Computed properties of RbBeP (P63/mmc)

This crystal was derived from NaBeP (P63/mmc; itself a constructed crystal) by replacing Na by Rb.

How was it computed?
Structure relaxed by r2SCAN in the program VASP. Also run on that structure: the hybrid HSE06 (VASP). Relaxed separately: PBEsol (Quantum ESPRESSO) and the machine-learned potential MACE-MPA-0.

Computing times, on virtual CPUs of a shared Intel Xeon server
Method | k-points | One run
r2SCAN (VASP) | 11×11×4 | not given
r2SCAN (GPAW) | 11×11×4 | 2.4 min on 2 CPUs
PBEsol (Quantum ESPRESSO) | 11×11×4 | not given
revTPSS (VASP) | 11×11×4 | not given
HSE06 (VASP) | 6×6×2 | not given
DD-RSH-CAM (VASP) | 6×6×2 | not given
MACE-MPA-0 | n/a | under 1 s on 1 CPU
One run is the wall time to compute the 6-atom cell from scratch, at fixed geometry with those k-points, plus any analysis of its bands, orbitals and charges, which differs between methods. One run of DD-RSH-CAM (VASP) leaves out the run for its permittivity.

The formation energy's elemental references include orthorhombic P.

What does the calculation predict?
Property | Method and value
Band gap (eV) | r2SCAN gives 1.12, HSE06 gives 1.57, PBEsol gives 0.72
Formation energy (eV/atom) | r2SCAN gives −0.500, PBEsol gives −0.380, MACE-MPA-0 gives −0.395
Volume per atom (Å³) | r2SCAN gives 22.44, PBEsol gives 21.80, MACE-MPA-0 gives 22.63
Bulk modulus (GPa) | MACE-MPA-0 gives 44
Harmonic-mean electron mass (m_e) | r2SCAN gives 0.369, PBEsol gives 0.333
Harmonic-mean hole mass (m_e) | r2SCAN gives 0.41, PBEsol gives 0.40
Highest TO phonon at Γ (cm⁻¹) | MACE-MPA-0 gives 594

In r2SCAN the gap is indirect; the valence edge is mainly P p; the conduction edge is mainly Be p and Rb d.

What is known of its stability?
At 0 K, optPBE-vdW in the program VASP finds no imaginary vibration at the zone centre.

Where are the atoms?
The crystal is hexagonal (P63/mmc). Its primitive cell in extended XYZ format, in Å:
6
Lattice="3.7601 0 0 -1.8801 3.2564 0 0 0 10.9982" pbc="T T T"
Be 0 2.171 2.75
Be 1.88 1.085 8.249
Rb 0 0 0
Rb 0 0 5.499
P 0 2.171 8.249
P 1.88 1.085 2.75